Relaxed surfaces of Bi3Pt3O11 (Pn-3)

Miller indices refer to the conventional cell with roughly a = 9.4 Å. A slab's termination, or an adsorbate's site, needn't be the most stable one. Unless it was free, the lattice is the bulk crystal's, which may come from another functional.

A (100) slab (24 Bi, 88 O and 24 Pt atoms), relaxed in r2SCAN with the first 78 atoms held:
136
Lattice="9.4099 0 0 0 9.4099 0 0 0 34.0121" pbc="T T F"
O 7.004 0.366 11.525
O 7.111 4.339 11.525
O 0.776 7.004 11.935
O 3.929 7.111 11.935
Bi 4.705 0 12.301
Bi 0 4.705 12.301
O 5.481 2.299 12.667
O 8.634 2.406 12.667
O 2.299 5.071 13.077
O 2.406 9.044 13.077
Pt 2.352 7.057 13.169
O 2.352 2.352 13.294
Bi 5.811 5.811 13.407
Bi 8.304 8.304 13.407
O 8.021 6.093 13.69
O 6.093 8.021 13.69
O 4.339 0.776 14.6
O 0.366 3.929 14.6
O 0.366 0.776 14.707
Pt 2.352 0.868 14.654
O 7.057 0.993 14.654
Pt 5.573 2.352 14.654
Pt 8.542 2.352 14.654
O 7.057 3.712 14.654
Pt 2.352 3.837 14.654
O 4.339 3.929 14.707
O 0.993 7.057 14.654
O 3.712 7.057 14.654
O 6.093 6.093 15.618
O 8.021 8.021 15.618
Bi 8.304 5.811 15.9
Bi 5.811 8.304 15.9
O 2.352 2.352 16.013
Pt 2.352 7.057 16.138
O 2.406 5.071 16.23
O 2.299 9.044 16.23
O 8.634 2.299 16.64
O 5.481 2.406 16.64
Bi 0 0 17.006
Bi 4.705 4.705 17.006
O 3.929 7.004 17.372
O 0.776 7.111 17.372
O 7.111 0.366 17.782
O 7.004 4.339 17.782
Pt 7.057 2.352 17.874
O 7.057 7.057 17.999
Bi 3.599 1.106 18.112
Bi 1.106 3.599 18.112
O 1.389 1.389 18.395
O 3.316 3.316 18.395
O 5.071 5.481 19.305
O 9.044 8.634 19.305
O 5.698 2.352 19.359
O 8.417 2.352 19.359
O 9.044 5.481 19.412
Pt 7.057 5.573 19.359
O 2.352 5.698 19.359
Pt 0.868 7.057 19.359
Pt 3.837 7.057 19.359
O 2.352 8.417 19.359
Pt 7.057 8.542 19.359
O 5.071 8.634 19.412
O 3.316 1.389 20.322
O 1.389 3.316 20.322
Bi 1.106 1.106 20.605
Bi 3.599 3.599 20.605
O 7.057 7.057 20.718
Pt 7.057 2.352 20.843
O 7.004 0.366 20.935
O 7.111 4.339 20.935
O 0.776 7.004 21.345
O 3.929 7.111 21.345
Bi 4.705 0 21.711
Bi 0 4.705 21.711
O 5.481 2.299 22.077
O 8.634 2.406 22.077
O 2.299 5.071 22.487
O 2.406 9.044 22.487
O 8.739 2.319 7.388
Bi 9.264 9.314 7.717
O 0.925 7.396 7.988
O 7.138 0.411 8.404
O 7.134 4.337 8.359
Pt 7.173 2.437 8.514
O 7.059 7.092 8.622
O 3.216 3.049 8.72
Bi 0.931 3.494 8.676
Bi 3.455 0.811 8.817
O 1.307 1.213 8.813
O 5.095 5.471 9.779
O 2.382 5.716 9.814
Pt 7.086 5.575 9.884
Pt 0.894 7.091 9.896
Pt 7.026 8.531 9.948
O 9.023 8.653 9.871
O 5.675 2.397 9.961
O 8.4 2.367 9.994
O 9.068 5.522 9.97
Pt 3.859 6.993 9.994
O 2.419 8.404 10.007
O 5.062 8.6 10.032
Bi 3.88 3.688 10.636
O 1.308 3.293 10.821
O 3.328 1.348 10.87
O 7.022 7.034 11.29
Bi 1.199 1.236 11.463
Pt 7.04 2.355 11.46
Bi 5.904 5.941 22.549
Pt 2.336 7.06 22.552
O 2.318 2.329 22.722
O 8.033 6.053 23.142
O 6.013 7.998 23.191
Bi 8.585 8.393 23.376
O 4.363 0.817 24.042
Pt 8.564 2.288 24.018
O 7.124 3.699 24.005
O 0.358 3.895 23.981
O 3.696 7.072 24.018
Pt 2.381 0.87 24.128
Pt 5.599 2.386 24.117
Pt 2.321 3.826 24.064
O 4.318 3.948 24.142
O 0.97 7.102 24.051
O 0.39 0.767 24.233
O 7.087 1.011 24.199
Bi 8.16 5.516 25.195
O 6.012 5.918 25.199
O 7.921 7.754 25.292
Bi 5.636 8.199 25.336
O 2.354 2.388 25.39
Pt 2.468 7.142 25.498
O 2.433 5.116 25.608
O 2.429 9.042 25.653
O 5.63 2.691 26.024
Bi 4.559 4.609 26.295
O 4.034 7.024 26.624

A (110) slab (24 Bi, 88 O and 24 Pt atoms), relaxed in r2SCAN with the first 52 atoms held:
136
Lattice="9.4099 0 0 0 13.3076 0 0 0 27.6921" pbc="T T F"
O 7.057 2.366 11.48
O 2.352 4.288 11.48
O 2.352 9.019 11.48
O 7.057 10.942 11.48
O 2.299 0.29 11.634
O 7.111 6.944 11.634
Bi 0 0 12.441
Pt 5.573 3.327 12.441
Pt 8.542 3.327 12.441
Bi 0 6.654 12.441
Pt 0.868 9.981 12.441
Pt 3.837 9.981 12.441
O 2.299 6.364 13.249
O 7.111 13.018 13.249
O 2.352 2.366 13.403
O 7.057 4.288 13.403
O 7.057 9.019 13.403
O 2.352 10.942 13.403
Pt 2.352 4.376 13.491
O 0.366 4.48 13.519
Pt 7.057 11.03 13.491
O 9.044 11.133 13.519
O 4.339 4.404 13.594
O 5.071 11.058 13.594
O 8.634 1.885 13.808
O 0.776 8.538 13.808
O 5.481 1.96 13.884
O 3.929 8.614 13.884
Bi 3.599 0 14.005
Bi 5.811 6.654 14.005
O 1.389 0 14.405
O 8.021 6.654 14.405
Pt 7.057 1.049 14.719
Pt 2.352 7.703 14.719
O 2.406 4.134 15.479
O 7.004 10.788 15.479
O 5.698 0 15.768
O 8.417 0 15.768
O 3.316 1.363 15.768
Bi 1.106 1.763 15.768
Bi 4.705 3.327 15.768
Bi 8.304 4.891 15.768
O 6.093 5.291 15.768
O 0.993 6.654 15.768
O 3.712 6.654 15.768
O 6.093 8.017 15.768
Bi 8.304 8.417 15.768
Bi 4.705 9.981 15.768
Bi 1.106 11.545 15.768
O 3.316 11.944 15.768
O 7.004 2.519 16.058
O 2.406 9.173 16.058
Bi 5.558 0.174 7.503
O 4.021 1.954 7.521
Bi 3.852 6.827 7.503
O 5.389 8.608 7.521
O 7.934 0.377 7.675
O 1.476 7.031 7.675
Pt 2.507 1.078 8.415
Pt 6.903 7.732 8.415
O 5.759 6.082 8.458
O 3.651 12.735 8.458
Bi 0.906 5.344 8.798
Bi 8.504 11.997 8.798
O 6.936 3.894 8.904
O 2.474 10.548 8.904
O 3.208 5.328 8.992
O 6.202 11.982 8.992
O 8.34 6.545 9.07
O 1.07 13.199 9.07
O 6 1.377 9.221
Bi 4.719 3.315 9.177
O 3.41 8.031 9.221
Bi 4.691 9.968 9.177
Bi 8.14 2.03 9.342
Bi 1.27 8.684 9.342
O 2.126 2.708 9.368
O 7.284 9.362 9.368
Pt 7.023 5.475 10.121
Pt 2.386 12.129 10.121
O 1.343 6.643 10.46
O 8.067 13.297 10.46
O 5.437 4.708 11.031
Bi 3.463 6.347 10.983
O 3.973 11.361 11.031
Bi 5.947 13.001 10.983
O 8.614 4.768 11.071
O 0.796 11.422 11.071
O 4.3 2.287 11.237
O 5.11 8.941 11.237
O 0.33 2.153 11.378
Pt 2.307 2.299 11.36
O 9.079 8.807 11.378
Pt 7.103 8.953 11.36
Pt 2.327 5.618 16.833
Pt 7.083 12.272 16.833
O 1.361 0.023 17.17
O 8.049 6.676 17.17
O 3.912 4.695 17.608
O 5.498 11.349 17.608
Bi 3.585 0.099 17.661
O 0.769 4.773 17.723
Bi 5.824 6.753 17.661
O 8.641 11.427 17.723
Pt 7.022 2.204 18.04
O 9.004 2.174 17.969
O 5.037 2.279 17.964
O 0.406 8.828 17.969
Pt 2.388 8.858 18.04
O 4.373 8.933 17.964
O 2.341 2.381 18.149
O 6.985 4.21 18.056
O 7.069 9.035 18.149
O 2.425 10.864 18.056
O 7.097 0.261 18.295
O 2.313 6.914 18.295
Pt 0.82 3.299 19.11
Pt 3.796 3.447 19.086
Pt 8.59 9.953 19.11
Pt 5.614 10.101 19.086
Bi 0.205 0.074 19.185
Bi 9.205 6.727 19.185
O 7.095 6.293 19.697
O 2.315 12.947 19.697
O 7.024 2.373 19.991
Pt 6.998 4.35 19.974
O 2.386 9.026 19.991
Pt 2.412 11.004 19.974
O 2.305 4.171 20.064
O 8.957 4.442 20.112
O 7.105 10.825 20.064
O 0.452 11.095 20.112
O 5.091 4.387 20.191
O 4.319 11.04 20.191
O 0.736 1.824 20.324
O 8.674 8.477 20.324

A (111) slab (24 Bi, 88 O and 24 Pt atoms), relaxed in r2SCAN:
136
Lattice="13.3076 0 0 6.6538 11.5247 0 0 0 25.9484" pbc="T T F"
O 0 0 7.309
O 15.698 6.048 8.049
O 10.696 6.431 8.049
O 13.529 10.571 8.049
Bi 13.456 2.06 8.33
Bi 8.364 10.366 8.33
Bi 18.103 10.623 8.33
Pt 5.654 0.467 8.384
Pt 10.076 4.663 8.384
Pt 4.232 6.394 8.384
O 4.804 2.208 8.557
O 8.994 3.057 8.557
O 6.164 6.261 8.557
O 9.453 0.156 8.826
O 2.062 3.26 8.826
O 8.446 8.109 8.826
O 11.479 3.56 9.054
O 17.793 8.161 9.054
O 10.651 11.328 9.054
O 7.097 1.224 9.419
O 4.165 4.767 9.419
O 8.7 5.534 9.419
O 1.414 0.74 9.499
O 11.959 0.855 9.499
Bi 6.654 3.842 9.469
O 6.588 9.93 9.499
O 13.555 5.338 9.598
O 11.153 8.641 9.598
O 15.215 9.07 9.598
Pt 15.478 5.008 9.718
Pt 9.906 7.141 9.718
Pt 14.539 10.9 9.718
Bi 9.85 1.895 10.173
Bi 3.37 2.046 10.173
Bi 6.741 7.583 10.173
Bi 13.308 7.683 10.152
Pt 12.247 4.402 10.719
Pt 16.68 8.405 10.719
Pt 10.996 10.242 10.719
O 11.39 6.245 10.826
O 15.512 6.741 10.826
O 13.021 10.063 10.826
O 13.299 2.696 10.856
O 8.993 10.184 10.856
O 17.631 10.169 10.856
Bi 0 0 11.123
O 5.334 3.019 11.195
O 8.026 3.11 11.195
O 6.602 5.395 11.195
O 8.63 0.162 11.408
O 2.479 3.97 11.408
O 8.852 7.393 11.408
O 4.372 0.411 11.771
O 10.766 3.581 11.771
O 4.824 7.533 11.771
O 11.066 0.906 12.266
O 1.906 1.489 12.266
O 6.99 9.13 12.266
O 13.206 4.947 12.374
O 13.308 7.683 12.424
O 15.728 8.963 12.374
O 10.989 9.139 12.374
Bi 6.834 1.827 12.493
Pt 14.319 3.232 12.515
Bi 4.819 4.693 12.493
Bi 8.309 5.005 12.493
Pt 8.947 9.033 12.515
Pt 16.657 10.785 12.515
Pt 3.305 0.74 13.434
Pt 11.015 2.492 13.434
Pt 5.642 8.293 13.434
O 6.654 3.842 13.524
Bi 11.653 6.52 13.455
Bi 15.143 6.832 13.455
Bi 13.127 9.698 13.455
O 8.972 2.385 13.574
O 4.233 2.562 13.574
O 6.756 6.578 13.574
O 12.971 2.395 13.683
O 18.056 10.036 13.683
O 8.896 10.619 13.683
O 15.138 3.992 14.177
O 9.196 7.944 14.177
O 15.589 11.114 14.177
O 11.109 4.132 14.54
O 17.483 7.555 14.54
O 11.331 11.363 14.54
Bi 0 0 14.825
O 13.36 6.129 14.753
O 11.936 8.415 14.753
O 14.627 8.505 14.753
O 10.968 1.34 15.092
O 2.33 1.356 15.092
O 6.94 1.461 15.123
O 4.449 4.784 15.123
O 8.572 5.28 15.123
O 6.663 8.829 15.092
Pt 8.965 1.282 15.229
Pt 3.282 3.119 15.229
Pt 7.714 7.123 15.229
Bi 6.654 3.842 15.797
Bi 13.22 3.942 15.775
Bi 16.591 9.478 15.775
Bi 10.111 9.629 15.775
Pt 5.422 0.625 16.23
Pt 10.056 4.383 16.23
Pt 4.484 6.517 16.23
O 13.374 1.595 16.449
O 4.746 2.454 16.35
O 8.809 2.883 16.35
O 6.406 6.187 16.35
O 8.002 10.67 16.449
O 18.547 10.785 16.449
O 11.262 5.991 16.529
O 15.796 6.758 16.529
Bi 13.308 7.683 16.48
O 12.865 10.301 16.529
O 9.311 0.197 16.894
O 2.169 3.363 16.894
O 8.482 7.965 16.894
O 11.516 3.416 17.122
O 17.899 8.265 17.122
O 10.508 11.368 17.122
O 13.798 5.264 17.392
O 10.968 8.468 17.392
O 15.157 9.317 17.392
Bi 1.858 0.902 17.618
Bi 11.597 1.158 17.618
Pt 15.73 5.13 17.564
Pt 9.886 6.862 17.564
Bi 6.506 9.464 17.618
Pt 14.307 11.057 17.564
O 6.433 0.954 17.899
O 9.265 5.094 17.899
O 4.263 5.477 17.899
O 0 0 18.64
